Relaxed point defects in AlLiP2Se6 (P-31c)

Each is one defect in a periodic cell, named by the atoms that it adds and removes. Nearby atoms may have rearranged, and its site needn't be the most stable one. Unless it was free, the lattice is the bulk crystal's, which may come from another functional.

Al in place of one P atom (Al7Li6P11Se36, charge +2, atomic moments summing to 1.3 μB), relaxed in r2SCAN+rVV10:
60
Lattice="9.4228 5.4403 0 0 10.8806 0 0 0 13.4122" pbc="T T T"
Se 7.466 5.379 1.649
Se 1.264 5.512 1.635
Se 4.178 7.217 1.627
Se 1.031 9.161 1.644
Se 7.07 9.205 1.57
Se 1.087 1.561 1.654
Se 4.149 3.72 1.682
Se 4.209 10.896 1.678
Se 7.298 12.585 1.652
Al 9.373 9.02 1.954
P 6.298 14.465 2.234
P 3.157 9.061 2.252
Al 3.122 5.414 3.336
Al 6.227 10.817 3.294
Li 6.247 7.212 3.432
Al 0.024 10.859 3.352
Li 3.151 12.639 3.429
Li 9.415 12.66 3.412
P 0.004 3.608 4.442
P 6.299 14.483 4.435
P 3.138 9.047 4.454
Se 5.085 5.348 5.009
Se 2.206 7.132 5.016
Se 8.489 7.136 5.018
Se 5.238 9.191 5.045
Se 1.956 10.811 5.036
Se 8.182 10.784 5.004
Se 5.391 12.563 5.016
Se 8.399 14.636 5.033
Se 2.105 3.735 5.054
Se 1.036 1.698 8.344
Se 4.176 7.124 8.322
Se 0.938 9.18 8.342
Se 4.346 10.963 8.322
Se 7.307 12.596 8.332
Se 4.077 3.746 8.355
Se 1.182 5.504 8.353
Se 7.478 5.509 8.364
Se 7.22 9.17 8.357
P 3.143 1.832 8.918
P 6.275 7.264 8.928
P 9.417 12.709 8.917
Al 0.006 0.025 10.039
Li 0.006 3.652 10.032
Al 3.146 5.464 10.033
Li 3.144 9.07 10.003
Al 6.283 10.905 10.022
Li 6.286 3.638 10.051
P 3.15 1.839 11.131
P 0.002 7.295 11.118
P 6.269 7.284 11.13
Se 2.207 3.727 11.713
Se 5.099 5.515 11.722
Se 8.396 7.142 11.706
Se 2.132 7.152 11.673
Se 5.307 9.178 11.672
Se 1.958 10.96 11.697
Se 8.254 10.964 11.698
Se 5.271 12.558 11.708
Se 8.479 14.616 11.717

Al in place of one P atom (Al7Li6P11Se36, charge +4), loosely relaxed in r2SCAN+rVV10:
60
Lattice="9.4228 5.4403 0 0 10.8806 0 0 0 13.4122" pbc="T T T"
Se 8.108 8.829 0.979
Se 1.307 9.596 1.576
Se 3.983 7.085 1.669
Se 4.87 10.723 1.735
Se 1.411 1.185 1.806
Se 4.259 3.827 1.836
Se 7.572 5.422 1.786
Se 7.323 12.629 1.845
Se 0.642 4.063 2.07
P 3.428 9.129 2.28
P 6.387 14.54 2.365
Li 6.358 7.34 3.282
Li 3.411 12.726 3.499
Al 9.41 5.495 3.601
Al 3.526 5.566 3.633
Li 9.372 12.804 3.618
Al 6.222 11.072 3.753
P 0.158 3.782 4.288
P 3.24 9.14 4.486
P 6.408 3.731 4.567
Se 8.542 7.399 4.912
Se 2.212 3.864 5.04
Se 2.242 7.237 4.981
Se 8.349 10.89 5.048
Se 2.077 10.894 5.085
Se 5.368 5.557 5.203
Se 5.324 9.194 5.17
Se 8.509 14.684 5.191
Se 5.374 12.788 5.266
Se 7.266 5.542 8.241
Se 4.064 7.307 8.204
Se 1.04 5.512 8.31
Se 0.895 9.138 8.267
Se 7.177 12.642 8.332
Se 0.908 1.757 8.376
Se 7.097 9.258 8.363
Se 3.943 3.773 8.51
Se 4.156 11.024 8.504
P 6.158 7.343 8.868
P 9.288 12.724 8.884
P 2.964 1.895 9.096
Al 3.026 5.753 9.797
Al 9.27 16.227 9.771
Li 9.269 9.197 9.932
Li 6.165 3.663 10.024
Li 3.021 9.066 10.019
Al 6.174 10.979 10.044
P 5.998 7.312 11.077
P 9.31 12.752 11.071
P 3.011 1.825 11.314
Se 8.236 7.069 11.318
Se 4.897 5.521 11.63
Se 8.382 14.66 11.618
Se 2.015 7.097 11.65
Se 8.115 11.03 11.708
Se 5.243 9.215 11.777
Se 1.685 10.971 11.773
Se 5.127 12.564 11.839
Se 1.911 3.575 12.135
Al 0.313 1.996 13.161

Al in place of one P atom (Al7Li6P11Se36, charge -2), loosely relaxed in r2SCAN+rVV10:
60
Lattice="9.4228 5.4403 0 0 10.8806 0 0 0 13.4122" pbc="T T T"
Se 1.027 1.582 1.603
Se 4.163 3.789 1.61
Se 7.461 5.39 1.621
Se 1.262 5.517 1.597
Se 7.144 9.198 1.602
Se 7.252 12.611 1.594
Se 4.201 7.241 1.739
Se 1.024 9.07 1.76
Se 4.198 10.901 1.753
Al -0.001 3.615 2.008
P 6.29 14.494 2.181
P 3.143 9.064 2.303
Al 6.319 10.823 3.238
Al 0.038 0.055 3.253
Li 3.021 1.856 3.322
Al 3.079 5.453 3.253
Li 0.039 7.133 3.341
Li 6.377 7.327 3.318
P 0.008 3.636 4.327
P 6.288 14.507 4.375
P 3.151 9.075 4.495
Se 5.103 5.389 4.933
Se 5.349 12.6 4.929
Se 2.113 3.823 5.022
Se 8.55 7.139 5.018
Se 8.195 10.812 5.001
Se 8.39 14.636 4.959
Se 2.257 7.138 5.056
Se 5.258 9.242 5.067
Se 1.915 10.812 5.058
Se 4.172 7.107 8.348
Se 1.027 1.69 8.363
Se 4.062 3.719 8.392
Se 1.171 5.48 8.379
Se 7.467 5.489 8.393
Se 0.913 9.154 8.361
Se 7.215 9.152 8.375
Se 4.328 10.934 8.367
Se 7.304 12.552 8.378
P 6.271 7.248 8.952
P 3.132 12.684 8.955
P 9.413 12.685 8.953
Al 0.008 0.005 10.049
Li 3.133 9.066 10.01
Li 6.274 3.627 10.068
Al 3.128 5.442 10.054
Li 9.416 9.068 10.062
Al 6.28 10.866 10.055
P 3.129 1.815 11.147
P 0.005 7.258 11.145
P 6.277 7.27 11.144
Se 2.195 3.705 11.743
Se 5.096 5.509 11.726
Se 2.132 7.129 11.695
Se 8.398 7.11 11.722
Se 5.309 9.149 11.71
Se 1.969 10.913 11.701
Se 8.246 10.937 11.734
Se 5.251 12.537 11.72
Se 8.493 14.589 11.735

Al in place of one P atom (Al7Li6P11Se36, charge -4), loosely relaxed in r2SCAN+rVV10:
60
Lattice="9.4228 5.4403 0 0 10.8806 0 0 0 13.4122" pbc="T T T"
Se 1.041 1.587 1.618
Se 4.164 3.791 1.628
Se 7.465 5.385 1.638
Se 1.252 5.551 1.648
Se 7.154 9.193 1.644
Se 7.273 12.61 1.64
Se 4.201 7.246 1.772
Se 1.025 9.077 1.803
Se 4.209 10.905 1.763
Al 0.016 3.623 2.006
P 6.291 14.491 2.196
P 3.147 9.075 2.327
Al 0.044 0.073 3.273
Li 3.028 1.86 3.323
Al 3.073 5.452 3.281
Li 6.384 7.332 3.346
Al 6.331 10.83 3.266
Li 0.044 7.144 3.392
P 0.021 3.634 4.326
P 6.286 14.507 4.39
P 3.156 9.09 4.519
Se 5.346 12.603 4.947
Se 2.124 3.812 5.032
Se 5.103 5.389 4.954
Se 8.56 7.147 5.044
Se 8.209 10.803 5.02
Se 8.382 14.648 4.979
Se 2.267 7.154 5.081
Se 5.257 9.262 5.105
Se 1.922 10.83 5.073
Se 0.862 9.13 8.237
Se 1.199 5.475 8.286
Se 7.299 12.494 8.265
Se 7.445 5.5 8.402
Se 4.176 7.12 8.382
Se 7.21 9.167 8.445
Se 1.088 1.666 8.575
Se 4.014 3.636 8.569
Se 4.283 10.978 8.608
P 9.399 12.653 8.824
P 6.269 7.266 9.001
P 3.117 12.666 9.49
Li 6.233 3.603 9.959
Li 3.055 9.121 9.987
Li 0.073 3.579 10.07
Al 3.106 5.43 10.071
Al 0.009 10.808 10.065
Al 6.268 10.938 10.146
P 9.411 12.682 11.024
P 6.27 7.295 11.201
Se 2.11 7.24 11.581
Se 1.778 10.631 11.639
Se 8.372 10.855 11.634
Se 5.544 12.723 11.636
Se 8.318 14.484 11.587
Se 2.112 3.912 11.697
Se 5.089 5.528 11.743
Se 8.399 7.06 11.746
P 3.156 1.822 11.769
Se 5.269 9.174 11.752

Al in place of one P atom (Al7Li6P11Se36, charge +1, atomic moments summing to 1.9 μB), relaxed in r2SCAN+rVV10:
60
Lattice="9.4228 5.4403 0 0 10.8806 0 0 0 13.4122" pbc="T T T"
Se 1.086 1.55 1.637
Se 7.459 5.381 1.65
Se 1.257 5.527 1.631
Se 4.189 7.224 1.644
Se 7.083 9.215 1.571
Se 7.288 12.592 1.638
Se 4.15 3.74 1.66
Se 1.031 9.152 1.657
Se 4.212 10.899 1.696
Al 9.385 9.018 1.973
P 6.289 14.469 2.225
P 3.158 9.065 2.261
Al 3.107 5.404 3.342
Al 6.252 10.825 3.309
Li 6.271 7.214 3.437
Al 0.015 10.875 3.356
Li 3.133 12.649 3.426
Li 9.41 12.643 3.41
P 0.003 3.609 4.378
P 6.292 14.483 4.423
P 3.14 9.049 4.462
Se 2.102 3.739 5.045
Se 5.089 5.354 4.997
Se 2.206 7.138 5.022
Se 8.499 7.139 5.023
Se 5.243 9.191 5.05
Se 1.952 10.806 5.043
Se 8.196 10.786 5.008
Se 5.369 12.575 5.006
Se 8.392 14.625 5.022
Se 1.03 1.706 8.344
Se 4.181 7.127 8.335
Se 4.335 10.958 8.34
Se 7.308 12.586 8.342
Se 4.075 3.742 8.361
Se 1.18 5.501 8.357
Se 7.473 5.499 8.368
Se 0.927 9.175 8.353
Se 7.222 9.17 8.359
P 3.138 1.829 8.924
P 6.283 7.262 8.932
P 9.416 12.704 8.927
Al 0.007 0.027 10.031
Li 6.283 3.641 10.046
Li 0.005 3.651 10.031
Al 3.142 5.459 10.028
Li 3.144 9.075 10.002
Al 6.285 10.898 10.021
P 3.144 1.837 11.125
P 0.006 7.284 11.125
P 6.276 7.288 11.129
Se 2.204 3.726 11.714
Se 5.099 5.523 11.711
Se 2.134 7.142 11.676
Se 8.402 7.137 11.705
Se 5.317 9.179 11.679
Se 1.965 10.948 11.688
Se 8.252 10.956 11.705
Se 5.266 12.559 11.695
Se 8.491 14.613 11.713

Al in place of one P atom (Al7Li6P11Se36, charge +3, atomic moments summing to 0.6 μB), loosely relaxed in r2SCAN+rVV10:
60
Lattice="9.4228 5.4403 0 0 10.8806 0 0 0 13.4122" pbc="T T T"
Se 7.989 8.994 1.047
Se 1.465 1.286 1.701
Se 7.566 5.36 1.698
Se 4.074 7.036 1.722
Se 1.218 9.19 1.667
Se 4.242 3.802 1.843
Se 4.751 10.674 1.754
Se 7.273 12.58 1.839
Se 0.479 4.509 2.038
P 3.346 9.035 2.309
P 6.372 14.514 2.34
Li 6.398 7.308 3.241
Al 0.125 10.883 3.356
Li 3.367 12.719 3.456
Li 0.007 7.326 3.556
Al 3.555 5.545 3.659
Al 6.19 11.061 3.735
P 0.154 3.847 4.211
P 6.451 3.727 4.541
P 3.253 9.1 4.508
Se 8.616 7.377 4.705
Se 2.204 3.857 4.995
Se 2.281 7.195 5.045
Se 2.085 10.874 5.035
Se 8.3 10.867 5.095
Se 8.554 14.724 5.108
Se 5.413 5.546 5.197
Se 5.346 9.174 5.162
Se 5.373 12.802 5.239
Se 4.096 7.301 8.249
Se 1.047 5.514 8.327
Se 7.303 5.553 8.299
Se 0.887 9.144 8.273
Se 7.177 12.65 8.345
Se 0.905 1.757 8.373
Se 7.113 9.26 8.402
Se 3.941 3.786 8.523
Se 4.163 11.036 8.492
P 6.188 7.345 8.923
P 9.292 12.729 8.89
P 2.961 1.9 9.091
Al 3.028 5.754 9.828
Al 9.324 16.24 9.826
Li 3.013 9.094 10.033
Li 9.281 9.179 9.963
Li 6.163 3.673 10.051
Al 6.16 10.985 10.06
P 6.027 7.325 11.13
P 9.312 12.752 11.077
P 2.98 1.801 11.306
Se 8.263 7.036 11.439
Se 8.384 14.648 11.638
Se 4.902 5.535 11.66
Se 2.014 7.102 11.668
Se 8.112 11.033 11.707
Se 5.231 9.222 11.801
Se 1.706 10.927 11.754
Se 5.099 12.575 11.845
Se 1.905 3.591 12.084
Al 0.244 2.218 13.319

Al in place of one P atom (Al7Li6P11Se36, charge -1, atomic moments summing to 0.6 μB), loosely relaxed in r2SCAN+rVV10:
60
Lattice="9.4228 5.4403 0 0 10.8806 0 0 0 13.4122" pbc="T T T"
Se 1.05 1.555 1.61
Se 4.172 3.806 1.62
Se 7.471 5.404 1.637
Se 1.255 5.534 1.633
Se 7.107 9.196 1.614
Se 7.29 12.632 1.624
Se 4.169 7.248 1.682
Se 1.038 9.084 1.721
Se 4.216 10.918 1.734
Al 9.416 9.017 2.002
P 6.297 14.506 2.19
P 3.145 9.095 2.281
Al 0.034 0.039 3.296
Al 3.086 5.409 3.323
Al 6.298 10.845 3.292
Li 3.054 1.84 3.369
Li 0.015 7.16 3.409
Li 6.341 7.265 3.418
P 0.002 3.633 4.33
P 6.294 14.511 4.384
P 3.154 9.073 4.48
Se 5.342 12.614 4.948
Se 2.102 3.795 5.038
Se 5.104 5.39 4.956
Se 2.25 7.144 5.039
Se 8.548 7.141 5.024
Se 8.195 10.806 5.008
Se 8.393 14.637 4.978
Se 5.255 9.234 5.063
Se 1.923 10.807 5.055
Se 4.174 7.114 8.339
Se 1.029 1.687 8.357
Se 4.071 3.72 8.372
Se 1.172 5.485 8.372
Se 7.465 5.482 8.374
Se 0.917 9.149 8.352
Se 7.212 9.153 8.365
Se 4.322 10.936 8.353
Se 7.299 12.561 8.361
P 3.136 1.81 8.941
P 6.276 7.244 8.938
P 9.407 12.685 8.942
Al 3.137 5.44 10.033
Li 3.133 9.066 10.003
Li 9.417 9.068 10.045
Al 0.004 10.881 10.032
Al 6.278 10.876 10.034
Li 6.275 3.626 10.051
P 3.137 1.815 11.134
P 0.003 7.264 11.135
P 6.273 7.268 11.13
Se 2.199 3.705 11.724
Se 5.098 5.503 11.714
Se 2.131 7.117 11.681
Se 8.395 7.11 11.705
Se 5.316 9.155 11.691
Se 1.964 10.92 11.685
Se 8.244 10.941 11.715
Se 5.259 12.543 11.71
Se 8.488 14.593 11.727

Al in place of one Se atom (Al7Li6P12Se35, charge +1), loosely relaxed in r2SCAN+rVV10:
60
Lattice="9.4228 5.4403 0 0 10.8806 0 0 0 13.4122" pbc="T T T"
Al 1.861 1.144 0.989
Se 4.047 7.156 1.637
Se 4.317 10.808 1.639
Se 4.165 3.724 1.661
Se 1.121 5.441 1.655
Se 7.189 9.294 1.707
Se 0.996 9.382 1.671
Se 7.26 12.625 1.681
Se 7.5 5.425 1.772
P 9.391 8.955 1.976
P 3.148 9.038 2.248
P 6.301 14.492 2.26
Al 3.049 5.402 3.288
Li 6.251 7.302 3.334
Al 6.37 10.888 3.408
Li 9.364 12.546 3.393
Li 3.288 12.71 3.53
Al 9.31 16.075 3.613
P 0.004 3.575 4.18
P 3.133 9.063 4.45
P 6.226 3.617 4.464
Se 2.074 3.721 4.921
Se 8.48 7.152 4.918
Se 5.043 5.379 5.007
Se 2.17 7.174 5.002
Se 8.29 10.729 5.001
Se 1.952 10.856 4.992
Se 5.357 12.558 5.049
Se 5.221 9.199 5.056
Se 8.327 14.497 5.155
Se 1.008 1.704 8.436
Se 4.046 3.747 8.411
Se 1.182 5.526 8.42
Se 7.43 5.517 8.396
Se 4.164 7.143 8.389
Se 0.922 9.204 8.441
Se 7.203 9.194 8.408
Se 4.307 10.953 8.433
Se 7.306 12.594 8.4
P 3.122 1.837 8.992
P 6.267 7.289 8.986
P 9.409 12.722 8.995
Li 3.157 9.036 10.039
Li 6.265 3.669 10.077
Al 3.128 5.498 10.083
Al 9.337 5.464 10.067
Li 9.404 9.117 10.079
Al 6.289 10.911 10.081
P 3.176 1.912 11.183
P 6.261 7.3 11.184
P 9.415 12.738 11.189
Se 8.393 7.151 11.746
Se 2.188 3.763 11.79
Se 5.089 5.533 11.753
Se 2.116 7.166 11.751
Se 5.324 9.191 11.752
Se 1.979 11.022 11.805
Se 8.239 10.973 11.766
Se 5.286 12.6 11.755
Se 8.475 14.637 11.774

Al in place of one Se atom (Al7Li6P12Se35, charge +3), loosely relaxed in r2SCAN+rVV10:
60
Lattice="9.4228 5.4403 0 0 10.8806 0 0 0 13.4122" pbc="T T T"
Se 4.179 3.867 1.62
Se 4.054 7.28 1.627
Se 4.372 10.949 1.626
Se 7.295 12.678 1.592
Se 1.172 5.46 1.681
Se 7.543 5.55 1.747
Se 7.345 9.293 1.675
Se 0.965 9.518 1.789
P 0.094 3.508 2.096
P 3.247 9.198 2.216
P 6.286 14.502 2.189
Al 3.081 5.498 3.332
Al 6.368 10.916 3.349
Li 6.249 7.481 3.397
Li 9.372 12.598 3.397
Li 3.284 12.764 3.418
Al 9.346 16.245 3.766
P 0.049 3.659 4.274
P 6.259 3.69 4.405
P 3.145 9.163 4.431
Se 2.129 3.786 4.976
Se 5.115 5.473 4.955
Se 2.184 7.273 4.992
Se 8.444 7.266 5.011
Se 5.239 9.292 5.044
Se 8.292 10.819 4.988
Se 2.018 10.964 5.042
Se 5.358 12.652 4.974
Se 8.346 14.534 5.119
Se 1.044 1.734 8.42
Se 1.23 5.511 8.441
Se 7.45 5.477 8.448
Se 1.003 9.124 8.425
Se 4.066 3.704 8.456
Se 4.234 7.104 8.465
Se 7.268 9.155 8.495
Se 4.335 10.92 8.48
Se 7.338 12.584 8.46
P 0.024 7.25 9.035
P 6.332 7.256 9.076
P 3.143 12.674 9.051
Al 0.047 10.88 9.919
Li 6.169 3.64 10.021
Li 0.109 3.735 10.03
Li 3.226 8.977 10.029
Al 3.169 5.439 10.112
Al 6.315 10.893 10.116
P 0.084 7.186 11.243
P 3.157 1.883 11.26
P 6.254 7.256 11.29
Se 8.412 14.575 11.684
Se 2.175 7.122 11.846
Se 8.503 7.095 11.795
Se 1.958 10.88 11.773
Se 8.273 10.926 11.83
Se 5.259 12.545 11.818
Se 2.194 3.734 11.862
Se 5.119 5.479 11.86
Se 5.39 9.165 11.856
Al 9.289 16.136 13.326

Al in place of one Se atom (Al7Li6P12Se35, charge -1), loosely relaxed in r2SCAN+rVV10:
60
Lattice="9.4228 5.4403 0 0 10.8806 0 0 0 13.4122" pbc="T T T"
Al 0.392 1.313 0.778
Se 4.056 7.149 1.614
Se 1.064 5.461 1.74
Se 7.279 9.234 1.716
Se 1.05 9.634 1.69
Se 4.422 10.803 1.664
Se 7.16 12.532 1.677
Se 3.77 3.466 1.768
P 6.056 3.575 1.887
Se 7.957 5.854 1.934
P 0.018 3.527 2.132
P 3.195 9.087 2.182
Al 3.074 5.365 3.265
Li 6.314 7.331 3.364
Al 6.323 10.873 3.374
Li 9.257 12.593 3.401
Li 3.262 12.617 3.59
Al 9.331 16.204 3.786
P 6.172 3.592 4.119
P 0.013 3.572 4.38
P 3.151 9.045 4.396
Se 5.091 5.375 4.83
Se 2.151 7.176 4.932
Se 5.232 9.166 5.045
Se 8.251 10.762 5.028
Se 5.37 12.596 5
Se 8.229 14.468 5.003
Se 2.08 3.765 5.059
Se 1.999 10.83 5.082
Se 8.513 7.218 5.258
Se 4.082 3.73 8.321
Se 4.188 7.067 8.256
Se 1.165 5.486 8.4
Se 7.237 9.146 8.439
Se 4.399 10.955 8.354
Se 7.329 12.548 8.412
Se 1.058 1.669 8.455
Se 0.904 9.194 8.455
Se 7.564 5.53 8.558
P 3.192 12.697 8.938
P 0.003 7.263 8.998
P 6.248 7.259 9.022
Li 3.249 9.016 9.925
Al 3.154 5.456 9.993
Li 6.303 3.683 10.058
Al 6.314 10.84 10.105
Li 0.084 3.613 10.165
Al 0.121 10.939 10.278
P 3.241 12.712 11.128
P 0.02 7.26 11.193
P 6.304 7.276 11.175
Se 2.261 10.81 11.637
Se 2.27 3.704 11.728
Se 5.046 5.527 11.665
Se 2.153 7.119 11.714
Se 5.29 9.163 11.719
Se 5.352 12.608 11.695
Se 8.291 10.915 11.756
Se 8.514 14.6 11.81
Se 8.778 7.158 12.092

Al in place of one Se atom (Al7Li6P12Se35, charge -3), loosely relaxed in r2SCAN+rVV10:
60
Lattice="9.4228 5.4403 0 0 10.8806 0 0 0 13.4122" pbc="T T T"
Al 0.843 1.453 1.055
Se 7.074 12.538 1.637
Se 3.901 3.532 1.663
Se 0.998 5.459 1.713
Se 4.122 7.099 1.656
Se 7.083 9.321 1.702
Se 4.217 10.789 1.683
Se 1.008 9.12 1.768
P 6.175 3.676 1.869
Se 8.088 6.028 1.883
P 9.294 8.944 1.998
P 3.132 8.97 2.245
Al 3.043 5.322 3.177
Li 6.349 7.327 3.317
Al 6.222 10.904 3.33
Li 3.052 12.577 3.261
Li 9.283 12.6 3.306
Al 9.411 16.162 3.636
P 6.179 3.607 4.08
P 9.377 8.972 4.252
P 3.143 8.977 4.45
Se 5.062 5.356 4.802
Se 2.044 3.717 4.904
Se 8.219 10.739 4.935
Se 5.266 12.627 4.894
Se 2.179 7.091 4.987
Se 8.228 14.486 4.966
Se 5.224 9.166 5.065
Se 1.983 10.773 5.07
Se 8.549 7.185 5.224
Se 4.078 3.741 8.297
Se 4.2 7.082 8.25
Se 4.405 10.976 8.343
Se 1.132 5.497 8.437
Se 7.324 12.559 8.439
Se 1.065 1.677 8.495
Se 7.24 9.139 8.49
Se 0.882 9.229 8.521
Se 7.609 5.56 8.672
P 3.201 12.713 8.943
P 9.417 12.734 9.033
P 6.238 7.264 9.113
Li 3.249 9.02 9.907
Al 3.153 5.477 9.968
Li 6.308 3.724 10.103
Al 6.306 10.828 10.132
Li 0.082 3.559 10.307
Al 0.138 0.188 10.481
P 3.267 12.724 11.133
P 9.421 12.726 11.233
P 6.346 7.277 11.252
Se 4.992 5.55 11.647
Se 2.312 3.731 11.714
Se 2.141 7.12 11.72
Se 5.244 9.171 11.693
Se 2.343 10.798 11.651
Se 5.376 12.635 11.693
Se 8.283 10.923 11.783
Se 8.512 14.628 11.887
Se 9.033 7.242 12.273

Al in place of one Se atom (Al7Li6P12Se35, charge +2, atomic moments summing to 0.6 μB), relaxed in r2SCAN+rVV10:
60
Lattice="9.4228 5.4403 0 0 10.8806 0 0 0 13.4122" pbc="T T T"
Se 4.381 10.853 1.647
Se 3.961 3.662 1.697
Se 7.893 5.773 1.699
Se 4.156 7.158 1.651
Se 1.053 9.309 1.737
Se 7.354 9.273 1.725
Se 7.203 12.579 1.651
Se 1.11 5.495 1.76
P 0.11 3.505 2.124
P 6.145 3.558 2.099
P 3.282 9.069 2.189
Al 3.075 5.427 3.323
Li 6.309 7.426 3.401
Al 6.362 10.875 3.397
Li 9.305 12.565 3.442
Li 3.28 12.689 3.507
Al 9.341 16.223 3.648
P 0.03 3.631 4.318
P 6.202 3.629 4.302
P 3.148 9.081 4.403
Se 5.108 5.425 4.917
Se 2.102 3.772 5.029
Se 2.18 7.214 4.994
Se 1.984 10.891 4.971
Se 5.371 12.6 5.032
Se 8.303 14.522 5.01
Se 8.492 7.214 5.067
Se 5.227 9.229 5.061
Se 8.267 10.78 5.067
Se 1.057 1.774 8.391
Se 7.43 5.515 8.399
Se 4.214 7.147 8.443
Se 0.987 9.181 8.427
Se 4.062 3.756 8.458
Se 1.213 5.558 8.458
Se 7.251 9.202 8.462
Se 4.332 10.965 8.488
Se 7.333 12.632 8.474
P 6.316 7.299 9.04
P 3.144 1.844 9.052
P 0.018 7.303 9.052
Al 0.007 0.066 9.896
Li 6.179 3.694 10.034
Li 0.066 3.759 10.042
Li 3.219 9.023 10.038
Al 3.166 5.495 10.116
Al 6.312 10.928 10.121
P 3.167 1.958 11.262
P 0.091 7.249 11.262
P 6.274 7.293 11.25
Se 8.509 7.135 11.704
Se 8.457 14.647 11.718
Se 5.133 5.523 11.839
Se 1.978 10.951 11.75
Se 8.264 10.989 11.83
Se 5.268 12.596 11.823
Se 2.18 3.796 11.855
Se 2.188 7.178 11.852
Se 5.401 9.192 11.851
Al 0.027 10.76 13.398

Al in place of one Se atom (Al7Li6P12Se35, charge -2, atomic moments summing to 0.4 μB), loosely relaxed in r2SCAN+rVV10:
60
Lattice="9.4228 5.4403 0 0 10.8806 0 0 0 13.4122" pbc="T T T"
Al 0.647 1.387 0.892
Se 7.096 12.547 1.649
Se 3.82 3.49 1.723
Se 1.028 5.486 1.719
Se 4.129 7.092 1.66
Se 1.047 9.303 1.725
Se 7.193 9.272 1.695
Se 4.301 10.774 1.677
P 6.093 3.632 1.897
Se 8.08 5.889 1.899
P 9.371 8.99 2.047
P 3.168 8.988 2.219
Al 3.057 5.34 3.229
Li 6.361 7.301 3.332
Al 6.268 10.88 3.338
Li 9.271 12.633 3.322
Li 3.188 12.563 3.427
Al 9.358 16.15 3.748
P 6.157 3.585 4.119
P 9.4 9.002 4.298
P 3.154 8.992 4.424
Se 5.069 5.353 4.838
Se 2.053 3.725 4.972
Se 2.158 7.126 4.969
Se 8.232 10.756 4.969
Se 5.309 12.587 4.954
Se 8.21 14.454 5.014
Se 5.234 9.154 5.055
Se 1.996 10.795 5.064
Se 8.518 7.207 5.221
Se 4.187 7.084 8.238
Se 4.076 3.743 8.295
Se 4.396 10.973 8.344
Se 1.142 5.505 8.417
Se 7.323 12.563 8.43
Se 1.058 1.677 8.482
Se 7.233 9.149 8.471
Se 0.888 9.228 8.498
Se 7.587 5.563 8.63
P 3.195 12.715 8.936
P 9.417 12.733 9.019
P 6.229 7.272 9.078
Li 3.249 9.022 9.91
Al 3.153 5.479 9.967
Li 6.299 3.721 10.078
Al 6.302 10.84 10.12
Li 0.083 3.597 10.232
Al 0.131 0.137 10.404
P 3.257 12.73 11.126
P 0.003 7.287 11.218
P 6.323 7.286 11.218
Se 5.002 5.55 11.642
Se 2.318 10.811 11.645
Se 2.294 3.731 11.713
Se 2.142 7.124 11.711
Se 5.253 9.18 11.697
Se 5.366 12.639 11.688
Se 8.285 10.928 11.766
Se 8.502 14.625 11.858
Se 8.959 7.221 12.21

P in place of one Li atom (Al6Li5P13Se36, charge +2), loosely relaxed in r2SCAN+rVV10:
60
Lattice="9.4228 5.4403 0 0 10.8806 0 0 0 13.4122" pbc="T T T"
Se 7.403 5.358 1.625
Se 4.097 7.2 1.621
Se 7.351 9.141 1.637
Se 0.991 1.693 1.692
Se 4.12 3.72 1.727
Se 1.198 5.392 1.665
Se 0.984 9.191 1.659
Se 4.268 10.875 1.686
Se 7.245 12.57 1.667
P 3.095 9.047 2.234
P 0.025 3.64 2.256
P 6.3 14.446 2.261
Li 6.291 7.23 3.341
Al 6.343 10.831 3.338
P 3.139 12.682 3.346
Al 9.34 16.263 3.323
Al 3.139 5.51 3.353
Li 0.011 7.247 3.355
P 6.264 3.663 4.446
P 9.409 9.027 4.441
P 3.192 9.065 4.42
Se 1.961 10.879 4.945
Se 2.149 3.718 5.009
Se 5.087 5.419 5.021
Se 8.492 7.121 5.022
Se 5.286 9.187 5.021
Se 5.283 12.606 4.992
Se 2.198 7.211 5.053
Se 8.303 10.81 5.053
Se 8.366 14.6 5.067
Se 7.303 12.556 8.347
Se 1.027 1.676 8.372
Se 4.067 3.713 8.38
Se 1.192 5.481 8.365
Se 7.46 5.489 8.405
Se 4.171 7.122 8.387
Se 0.93 9.161 8.366
Se 7.209 9.15 8.398
Se 4.323 10.922 8.383
P 9.417 12.684 8.922
P 6.274 7.247 8.986
P 3.135 12.683 8.957
Li 0 3.624 10.055
Li 6.277 3.626 10.054
Al 3.144 5.437 10.052
Li 3.136 9.066 10.056
Al 0.002 10.875 10.054
Al 6.28 10.879 10.052
P 9.422 12.699 11.122
P 3.141 1.82 11.153
P 6.279 7.26 11.185
Se 2.203 3.712 11.739
Se 5.097 5.488 11.745
Se 2.116 7.104 11.705
Se 8.409 7.097 11.738
Se 1.96 10.936 11.731
Se 8.245 10.937 11.708
Se 5.264 12.544 11.722
Se 8.482 14.583 11.721
Se 5.34 9.157 11.761
